Relaxed structures from a DFT study of BCl3 adsorbed on dried amorphous SiO2, with strained, exposed Si and 1.4 free OH per nm²

They can include metastable forms and reference structures, such as a clean host or a free molecule. Learned potentials proposed many of the starting structures, and made any amorphous part.

A slab (BCl3H8O58Si29), relaxed in r2SCAN+rVV10 with the first 34 atoms held:
99
Lattice="12.0481 0 0 -0.1842 12.0409 0 0 0 31" pbc="T T F"
H 6.495 8.504 5
H 1.397 2.37 5.221
H 5.891 4.253 5.189
H 11.44 11.547 5.236
O 0.269 11.591 5.618
O 0.771 2.226 5.933
O 8.161 3.645 6.092
H 10.633 4.226 6.212
Si 6.606 3.958 6.436
Si 6.571 8.685 6.449
Si 0.771 0.764 6.654
O 7.192 10.182 6.744
H 2.94 4.14 6.884
Si 9.444 3.98 7.027
O 5.941 2.668 7.147
O 7.549 7.546 7.092
O 5.076 8.57 7.086
O 2.237 0.405 7.21
O 6.488 5.182 7.481
O 9.145 0.083 7.704
O 11.695 0.874 7.784
O 9.067 5.368 7.81
O 3.884 10.753 7.875
O 9.703 2.679 7.951
Si 7.654 6.183 7.968
Si 7.948 10.878 8
Si 3.326 0.06 8.346
Si 10.2 1.178 8.301
Si 4.285 9.267 8.312
O 8.806 9.659 8.647
O 2.967 8.441 8.835
O 6.863 11.426 9.101
O 5.329 9.28 9.562
O 2.308 11.819 9.685
Si 2.977 4.296 8.356
O 3.061 5.888 8.523
Si 5.34 2.507 8.635
O 4.484 1.144 8.652
O 4.336 3.701 9.003
O 1.747 3.641 9.21
O 6.595 2.646 9.647
O 7.393 6.404 9.552
Si 2.863 7.042 9.609
O 10.464 1.075 9.869
O 1.413 6.796 10.295
Si 9.12 9.534 10.273
O 9.175 3.245 10.549
O 4.104 7.122 10.66
O 10.536 10.169 10.717
Si 7.071 11.622 10.682
Si 7.736 2.518 10.759
Si 1.377 3.322 10.77
O 9.023 8.001 10.781
O 8.115 0.94 10.862
Si 10.463 2.293 10.924
O 11.815 3.157 10.886
Si 7.736 7.029 10.999
Si 5.046 8.423 10.96
O 7.966 10.343 11.083
Si 2.039 0.293 11.166
O 2.098 1.932 11.229
O 6.464 7.887 11.522
O 0.321 11.911 11.501
O 5.796 11.919 11.645
O 1.792 4.623 11.686
Si 1.226 6.164 11.784
O 4.303 9.395 12.002
Si 11.346 10.755 12.006
O 8.081 5.912 12.136
O 7.226 2.98 12.195
O 10.218 1.586 12.337
O 2.836 11.643 12.255
O 11.761 6.097 12.386
O 0.219 9.542 12.554
O 1.948 7.314 12.701
Si 3.613 10.436 13.03
O 10.258 11.317 13.136
Si 9.334 0.508 13.224
Si 6.262 0.069 13.28
O 7.697 11.701 13.317
Si 1.21 8.589 13.426
Cl 4.973 5.492 13.611
Si 7.537 2.627 13.75
Si 8.334 5.628 13.707
O 2.458 9.584 13.869
O 4.856 11.173 13.866
O 6.261 1.568 13.983
Si 11.432 6.37 13.976
O 9.796 6.206 14.11
O 8.823 1.73 14.243
O 7.928 4.154 14.26
O 0.098 7.801 14.383
O 7.287 6.614 14.609
H 7.491 7.552 14.729
O 0.075 5.281 14.947
B 5.738 6.349 15.027
H 11.723 4.416 15.052
Cl 5.134 8.063 15.272
Cl 5.766 5.363 16.539

A slab (BCl3H8O58Si29), relaxed in r2SCAN+rVV10 with the first 34 atoms held:
99
Lattice="12.0481 0 0 -0.1842 12.0409 0 0 0 31" pbc="T T F"
H 6.495 8.504 5
H 1.397 2.37 5.221
H 5.891 4.253 5.189
H 11.44 11.547 5.236
O 0.269 11.591 5.618
O 0.771 2.226 5.933
O 8.161 3.645 6.092
H 10.633 4.226 6.212
Si 6.606 3.958 6.436
Si 6.571 8.685 6.449
Si 0.771 0.764 6.654
O 7.192 10.182 6.744
H 2.94 4.14 6.884
Si 9.444 3.98 7.027
O 5.941 2.668 7.147
O 7.549 7.546 7.092
O 5.076 8.57 7.086
O 2.237 0.405 7.21
O 6.488 5.182 7.481
O 9.145 0.083 7.704
O 11.695 0.874 7.784
O 9.067 5.368 7.81
O 3.884 10.753 7.875
O 9.703 2.679 7.951
Si 7.654 6.183 7.968
Si 7.948 10.878 8
Si 3.326 0.06 8.346
Si 10.2 1.178 8.301
Si 4.285 9.267 8.312
O 8.806 9.659 8.647
O 2.967 8.441 8.835
O 6.863 11.426 9.101
O 5.329 9.28 9.562
O 2.308 11.819 9.685
Si 2.975 4.295 8.355
O 3.062 5.886 8.525
Si 5.34 2.508 8.635
O 4.483 1.144 8.652
O 4.331 3.7 9.005
O 1.741 3.641 9.205
O 7.398 6.399 9.555
Si 2.857 7.044 9.604
O 6.585 2.658 9.656
O 10.475 1.076 9.868
O 1.396 6.811 10.271
Si 9.107 9.526 10.28
O 9.175 3.248 10.525
Si 7.744 2.513 10.749
O 4.089 7.126 10.667
O 10.521 10.168 10.734
Si 7.072 11.625 10.681
O 8.124 0.936 10.827
Si 1.366 3.324 10.763
O 9.013 7.994 10.787
Si 10.455 2.298 10.917
O 11.809 3.159 10.885
Si 7.741 7.003 11.019
Si 5.051 8.42 10.955
O 7.947 10.335 11.085
Si 2.031 0.296 11.162
O 2.094 1.937 11.227
O 6.448 7.854 11.521
O 0.314 11.916 11.497
O 5.797 11.94 11.643
O 1.763 4.638 11.672
Si 1.19 6.179 11.753
O 4.319 9.392 12.011
Si 11.34 10.761 12.012
O 8.067 5.882 12.147
O 7.258 2.949 12.198
O 10.201 1.603 12.334
O 11.726 6.139 12.34
O 2.825 11.64 12.256
O 0.232 9.559 12.558
O 1.942 7.303 12.686
Cl 4.749 4.823 12.952
Si 3.616 10.44 13.023
Si 9.341 0.524 13.238
O 10.27 11.338 13.15
Si 6.265 0.089 13.278
O 7.701 11.73 13.304
Si 1.206 8.581 13.419
Si 7.554 2.642 13.764
Si 8.27 5.698 13.77
Si 11.412 6.358 13.946
O 2.479 9.558 13.868
O 4.857 11.182 13.861
O 6.266 1.581 14
O 9.811 6.125 14.121
O 8.837 1.74 14.27
O 7.849 4.169 14.284
B 3.802 4.567 14.392
O 0.095 7.789 14.369
Cl 2.921 3.088 14.609
H 6.417 6.626 14.605
O 7.369 6.753 14.596
O 0.15 5.261 14.849
H 11.795 4.398 14.959
Cl 3.784 5.804 15.62

A slab (BCl3H8O58Si29), relaxed in r2SCAN+rVV10 with the first 34 atoms held:
99
Lattice="12.0481 0 0 -0.1842 12.0409 0 0 0 31" pbc="T T F"
H 6.495 8.504 5
H 1.397 2.37 5.221
H 5.891 4.253 5.189
H 11.44 11.547 5.236
O 0.269 11.591 5.618
O 0.771 2.226 5.933
O 8.161 3.645 6.092
H 10.633 4.226 6.212
Si 6.606 3.958 6.436
Si 6.571 8.685 6.449
Si 0.771 0.764 6.654
O 7.192 10.182 6.744
H 2.94 4.14 6.884
Si 9.444 3.98 7.027
O 5.941 2.668 7.147
O 7.549 7.546 7.092
O 5.076 8.57 7.086
O 2.237 0.405 7.21
O 6.488 5.182 7.481
O 9.145 0.083 7.704
O 11.695 0.874 7.784
O 9.067 5.368 7.81
O 3.884 10.753 7.875
O 9.703 2.679 7.951
Si 7.654 6.183 7.968
Si 7.948 10.878 8
Si 3.326 0.06 8.346
Si 10.2 1.178 8.301
Si 4.285 9.267 8.312
O 8.806 9.659 8.647
O 2.967 8.441 8.835
O 6.863 11.426 9.101
O 5.329 9.28 9.562
O 2.308 11.819 9.685
Si 2.979 4.295 8.355
O 3.068 5.887 8.524
Si 5.341 2.505 8.634
O 4.484 1.142 8.652
O 4.335 3.698 9.005
O 1.745 3.64 9.203
O 6.595 2.638 9.644
O 7.391 6.405 9.552
Si 2.862 7.041 9.606
O 10.458 1.073 9.87
O 1.406 6.802 10.279
Si 9.112 9.526 10.276
O 9.168 3.243 10.545
O 4.098 7.121 10.667
O 10.529 10.164 10.721
Si 7.069 11.621 10.682
Si 7.732 2.517 10.761
Si 1.371 3.323 10.763
O 9.014 7.996 10.785
O 8.112 0.937 10.872
Si 10.457 2.295 10.921
O 11.812 3.153 10.876
Si 7.737 7.008 11.014
Si 5.048 8.421 10.955
O 7.958 10.339 11.084
Si 2.03 0.296 11.161
O 2.103 1.936 11.222
O 6.454 7.875 11.526
O 0.311 11.917 11.487
O 5.79 11.917 11.643
O 1.78 4.63 11.673
Si 1.202 6.169 11.764
O 4.302 9.39 12.004
Si 11.338 10.762 12.004
O 8.067 5.897 12.146
O 7.207 2.978 12.191
O 10.215 1.592 12.336
O 11.734 6.115 12.341
O 2.822 11.649 12.266
O 0.229 9.563 12.554
O 1.936 7.307 12.692
Si 3.603 10.434 13.025
O 10.252 11.326 13.133
Si 9.325 0.516 13.221
Si 6.26 0.07 13.277
O 7.692 11.701 13.323
Si 1.194 8.581 13.421
Si 7.526 2.647 13.752
Si 8.257 5.686 13.765
Si 11.409 6.351 13.944
O 2.467 9.559 13.871
O 4.86 11.155 13.862
O 6.25 1.568 13.981
O 9.8 6.135 14.105
O 8.812 1.742 14.235
Cl 0.682 1.979 14.326
O 7.84 4.167 14.278
O 0.07 7.795 14.36
Cl 3.279 3.503 14.533
H 7.282 7.571 14.479
O 7.235 6.621 14.599
H 11.948 4.351 14.804
B 2.333 2.109 14.92
O 0.142 5.279 14.871
Cl 2.976 0.822 15.889

A slab (BCl3H8O58Si29), relaxed in r2SCAN+rVV10 with the first 34 atoms held:
99
Lattice="12.0481 0 0 -0.1842 12.0409 0 0 0 31" pbc="T T F"
H 6.495 8.504 5
H 1.397 2.37 5.221
H 5.891 4.253 5.189
H 11.44 11.547 5.236
O 0.269 11.591 5.618
O 0.771 2.226 5.933
O 8.161 3.645 6.092
H 10.633 4.226 6.212
Si 6.606 3.958 6.436
Si 6.571 8.685 6.449
Si 0.771 0.764 6.654
O 7.192 10.182 6.744
H 2.94 4.14 6.884
Si 9.444 3.98 7.027
O 5.941 2.668 7.147
O 7.549 7.546 7.092
O 5.076 8.57 7.086
O 2.237 0.405 7.21
O 6.488 5.182 7.481
O 9.145 0.083 7.704
O 11.695 0.874 7.784
O 9.067 5.368 7.81
O 3.884 10.753 7.875
O 9.703 2.679 7.951
Si 7.654 6.183 7.968
Si 7.948 10.878 8
Si 3.326 0.06 8.346
Si 10.2 1.178 8.301
Si 4.285 9.267 8.312
O 8.806 9.659 8.647
O 2.967 8.441 8.835
O 6.863 11.426 9.101
O 5.329 9.28 9.562
O 2.308 11.819 9.685
Si 2.974 4.296 8.354
O 3.068 5.888 8.528
Si 5.338 2.508 8.635
O 4.485 1.142 8.652
O 4.327 3.697 9.005
O 1.735 3.647 9.198
O 7.399 6.4 9.555
Si 2.859 7.044 9.607
O 6.583 2.658 9.656
O 10.472 1.077 9.869
O 1.399 6.811 10.275
Si 9.106 9.527 10.28
O 9.171 3.249 10.527
O 4.09 7.127 10.673
O 10.521 10.17 10.731
Si 7.071 11.627 10.68
O 8.123 0.939 10.83
Si 7.74 2.516 10.75
Si 1.362 3.328 10.757
O 9.013 7.997 10.788
Si 10.453 2.3 10.916
O 11.805 3.163 10.881
Si 7.741 7.005 11.02
Si 5.051 8.423 10.956
O 7.948 10.338 11.085
Si 2.028 0.299 11.158
O 2.089 1.939 11.213
O 6.447 7.856 11.522
O 0.312 11.919 11.496
O 5.796 11.945 11.643
O 1.764 4.637 11.667
Si 1.198 6.179 11.759
O 4.321 9.4 12.009
Si 11.339 10.762 12.008
O 7.251 2.952 12.2
O 8.072 5.89 12.153
O 10.2 1.605 12.334
O 11.734 6.137 12.347
O 2.824 11.649 12.255
O 0.232 9.561 12.554
O 1.946 7.309 12.687
Si 3.615 10.448 13.021
O 10.268 11.337 13.146
Si 9.341 0.523 13.235
Cl 4.615 4.847 13.177
Si 6.264 0.094 13.277
O 7.698 11.733 13.303
Si 1.207 8.587 13.417
Si 7.564 2.643 13.764
Si 8.28 5.699 13.773
O 2.478 9.566 13.865
O 4.855 11.191 13.861
O 6.266 1.589 14.002
Si 11.419 6.365 13.951
O 9.817 6.138 14.122
O 8.84 1.736 14.271
O 7.871 4.166 14.281
Cl 2.875 2.719 14.437
O 0.098 7.797 14.37
B 4.083 3.956 14.579
O 7.361 6.731 14.61
H 6.437 6.496 14.725
O 0.153 5.273 14.863
H 11.806 4.404 14.959
Cl 4.783 4.329 16.132

A slab (BCl3H8O58Si29), relaxed in r2SCAN+rVV10 with the first 34 atoms held:
99
Lattice="12.0481 0 0 -0.1842 12.0409 0 0 0 31" pbc="T T F"
H 6.495 8.504 5
H 1.397 2.37 5.221
H 5.891 4.253 5.189
H 11.44 11.547 5.236
O 0.269 11.591 5.618
O 0.771 2.226 5.933
O 8.161 3.645 6.092
H 10.633 4.226 6.212
Si 6.606 3.958 6.436
Si 6.571 8.685 6.449
Si 0.771 0.764 6.654
O 7.192 10.182 6.744
H 2.94 4.14 6.884
Si 9.444 3.98 7.027
O 5.941 2.668 7.147
O 7.549 7.546 7.092
O 5.076 8.57 7.086
O 2.237 0.405 7.21
O 6.488 5.182 7.481
O 9.145 0.083 7.704
O 11.695 0.874 7.784
O 9.067 5.368 7.81
O 3.884 10.753 7.875
O 9.703 2.679 7.951
Si 7.654 6.183 7.968
Si 7.948 10.878 8
Si 3.326 0.06 8.346
Si 10.2 1.178 8.301
Si 4.285 9.267 8.312
O 8.806 9.659 8.647
O 2.967 8.441 8.835
O 6.863 11.426 9.101
O 5.329 9.28 9.562
O 2.308 11.819 9.685
Si 2.938 4.304 8.369
O 4.469 1.155 8.647
Si 5.318 2.521 8.626
O 2.947 5.891 8.597
O 4.315 3.72 8.99
O 1.718 3.637 9.228
O 7.33 6.424 9.531
O 6.56 2.643 9.648
Si 2.83 7.073 9.664
O 10.479 1.107 9.876
Si 9.123 9.482 10.295
O 1.416 6.952 10.445
O 9.12 3.259 10.526
Si 7.708 2.493 10.743
O 4.094 7.122 10.69
Si 7.096 11.601 10.672
O 8.126 0.926 10.825
Si 1.313 3.366 10.789
O 8.972 7.941 10.79
O 10.545 10.058 10.841
Si 10.42 2.338 10.924
O 11.752 3.23 10.884
Si 5.04 8.432 10.937
Si 7.654 6.999 11.003
O 7.981 10.325 11.081
Si 2.033 0.304 11.165
O 1.986 1.944 11.238
O 6.435 7.924 11.534
O 0.385 11.759 11.564
O 5.811 11.879 11.624
O 1.719 4.687 11.7
Si 1.093 6.214 11.859
O 4.277 9.442 11.904
O 7.782 5.799 12.081
Si 11.329 10.702 12.131
O 7.18 2.892 12.188
O 11.558 6.037 12.18
O 2.947 11.783 12.223
O 10.182 1.655 12.35
O 0.1 9.51 12.894
Si 3.693 10.526 12.93
O 1.644 7.288 12.982
Si 9.323 0.579 13.243
O 10.261 11.406 13.179
O 7.722 11.72 13.296
Si 6.103 12.04 13.252
Si 8.003 5.34 13.63
O 9.578 4.933 13.662
Si 10.908 5.84 13.652
Si 1.304 8.738 13.665
Si 7.34 2.545 13.765
O 2.595 9.703 13.78
O 4.938 11.076 13.852
O 6.129 1.459 13.975
O 8.715 1.784 14.244
O 10.411 7.329 14.158
O 7.234 4.062 14.332
O 7.598 6.626 14.534
O 0.028 5.191 14.557
B 9.908 7.734 15.33
H 7.235 6.449 15.404
H 11.942 5.137 15.506
Cl 9.234 9.333 15.531
Cl 0.848 8.43 15.629
Cl 9.96 6.667 16.764
